Relaxed structures: P63/mmc C(0001) on Fm-3m Rb2Te(111)

19 cells of C(0001) on 3 of Rb2Te(111), with [8-1-70] along [1-21]; the film is strained by −2.9% and −2.9% in the plane and −0.6% along its normal. The learned potential PET-MAD placed the film on the substrate, for up to three pairs of terminations. DFT then relaxed up to 6 Å on each side of the interface, with the rest of the substrate held and the rest of the film rigid, and the same atoms of each slab alone.

The interface (C152Rb24Te12), relaxed in r2SCAN+rVV10:
188
Lattice="0 10.3962 0 -9.0034 -5.1981 0 0 0 44.8" pbc="T T F"
Rb -3.003 -1.728 7.084
Rb -6.004 3.47 7.084
Rb -0.002 3.47 7.084
Te -6.004 0.004 8.265
Te -0.002 0.004 8.265
Te -3.003 5.203 8.265
Rb -5.998 -3.458 9.532
Rb -8.999 1.74 9.532
Rb -2.997 1.74 9.532
Rb -6.002 0 11.967
Rb 0 0 11.967
Rb -3.001 5.198 11.967
Te -6.002 -3.465 13.192
Te -3.001 1.733 13.192
Te 0 6.931 13.192
Rb -3.001 -1.733 14.418
Rb -6.002 3.465 14.418
Rb 0 3.465 14.418
Rb -6.002 -3.465 16.868
Rb -3.001 1.733 16.868
Rb 0 6.931 16.868
Te -3.001 -1.733 18.093
Te -6.002 3.465 18.093
Te 0 3.465 18.093
Rb -6.002 0 19.318
Rb 0 0 19.318
Rb -3.001 5.198 19.318
Rb -8.985 -1.732 21.767
Rb -5.991 3.462 21.763
Rb -2.981 8.665 21.761
Te -5.984 0 23.019
Te -8.989 5.192 23.021
Te -2.978 5.203 23.005
Rb -2.986 1.742 24.127
Rb -5.984 6.919 24.116
Rb -8.975 1.73 24.177
C -4.346 2.813 27.149
C -1.978 3.086 27.138
C -3.242 3.636 27.114
C -0.873 3.908 27.15
C -7.189 -3.751 27.232
C -8.455 -3.208 27.205
C -8.611 -1.836 27.184
C -1.819 1.717 27.239
C -6.716 2.541 27.246
C -5.612 3.359 27.152
C -5.768 4.731 27.157
C -3.397 5.006 27.161
C -7.034 5.274 27.217
C -1.03 5.277 27.239
C -4.662 5.551 27.191
C -6.084 -2.931 27.296
C -6.242 -1.56 27.321
C -7.507 -1.018 27.252
C -7.663 0.352 27.289
C -5.295 0.627 27.319
C -8.928 0.896 27.325
C -2.924 0.901 27.335
C -6.559 1.172 27.286
C -0.555 1.171 27.263
C -4.19 1.445 27.269
C -7.979 3.087 27.331
C -8.138 4.456 27.304
C -2.295 5.823 27.267
C -4.818 6.918 27.311
C -5.137 -0.742 27.388
C -0.397 -0.196 27.367
C -2.451 7.188 27.408
C -0.08 7.465 27.405
C -3.715 7.736 27.416
C -3.873 -1.288 27.457
C -2.766 -0.467 27.453
C -1.345 8.009 27.463
C -1.501 9.382 27.464
C -1.975 3.063 30.544
C -8.293 -4.595 30.616
C -7.188 -3.775 30.591
C -7.345 -2.405 30.594
C -8.61 -1.861 30.564
C -6.239 -1.588 30.649
C -8.766 -0.491 30.594
C -7.661 0.327 30.636
C -0.555 1.147 30.617
C -5.45 1.97 30.615
C -3.08 2.244 30.58
C -6.714 2.517 30.63
C -0.71 2.516 30.559
C -4.345 2.79 30.568
C -6.872 3.886 30.611
C -4.502 4.16 30.55
C -2.132 4.434 30.555
C -5.767 4.705 30.573
C -3.396 4.98 30.57
C -1.027 5.253 30.604
C -5.924 6.074 30.595
C -3.554 6.348 30.648
C -4.819 6.893 30.647
C -4.976 -2.134 30.694
C -3.871 -1.315 30.743
C -6.396 -0.218 30.656
C -4.028 0.054 30.707
C -1.66 0.331 30.687
C -5.291 0.601 30.666
C -2.925 0.876 30.665
C -7.818 1.697 30.662
C -8.136 4.432 30.655
C -1.183 6.621 30.686
C -2.448 7.165 30.715
C -0.079 7.441 30.704
C -0.237 8.811 30.718
C -1.502 9.357 30.747
C -2.606 8.535 30.762
C -7.231 -3.741 33.972
C -8.495 -3.194 33.972
C -6.126 -2.921 33.972
C -8.653 -1.826 33.972
C -6.284 -1.553 33.972
C -3.914 -1.279 33.972
C -7.548 -1.006 33.972
C -5.178 -0.732 33.972
C -2.809 -0.458 33.972
C -0.44 -0.185 33.972
C -7.705 0.362 33.972
C -5.336 0.636 33.972
C -8.969 0.909 33.972
C -2.967 0.91 33.972
C -6.6 1.183 33.972
C -0.597 1.183 33.972
C -4.231 1.457 33.972
C -1.861 1.73 33.972
C -6.758 2.551 33.972
C -4.388 2.825 33.972
C -8.021 3.098 33.972
C -2.019 3.098 33.972
C -5.652 3.372 33.972
C -3.283 3.645 33.972
C -0.913 3.919 33.972
C -8.179 4.466 33.972
C -5.81 4.74 33.972
C -3.44 5.013 33.972
C -7.074 5.287 33.972
C -1.071 5.287 33.972
C -4.704 5.56 33.972
C -2.335 5.834 33.972
C -4.862 6.928 33.972
C -2.493 7.202 33.972
C -0.124 7.476 33.972
C -3.757 7.749 33.972
C -1.387 8.023 33.972
C -1.545 9.391 33.972
C -8.356 -4.566 37.491
C -7.25 -3.746 37.492
C -7.408 -2.377 37.491
C -5.039 -2.104 37.491
C -8.672 -1.831 37.492
C -6.302 -1.557 37.492
C -3.933 -1.283 37.492
C -8.83 -0.462 37.491
C -6.46 -0.189 37.491
C -4.091 0.085 37.491
C -7.724 0.358 37.492
C -1.722 0.358 37.491
C -5.355 0.632 37.492
C -2.985 0.905 37.492
C -0.616 1.179 37.492
C -7.882 1.726 37.491
C -5.513 2 37.491
C -3.143 2.273 37.491
C -6.776 2.547 37.492
C -0.774 2.547 37.491
C -4.407 2.821 37.492
C -2.038 3.094 37.492
C -6.934 3.915 37.491
C -4.565 4.189 37.491
C -8.198 4.462 37.492
C -2.196 4.462 37.491
C -5.829 4.736 37.492
C -3.459 5.009 37.492
C -1.09 5.283 37.492
C -5.986 6.104 37.491
C -3.617 6.377 37.491
C -1.248 6.651 37.491
C -4.881 6.924 37.492
C -2.511 7.198 37.492
C -0.142 7.471 37.492
C -2.669 8.566 37.491
C -0.3 8.84 37.491
C -1.564 9.386 37.492
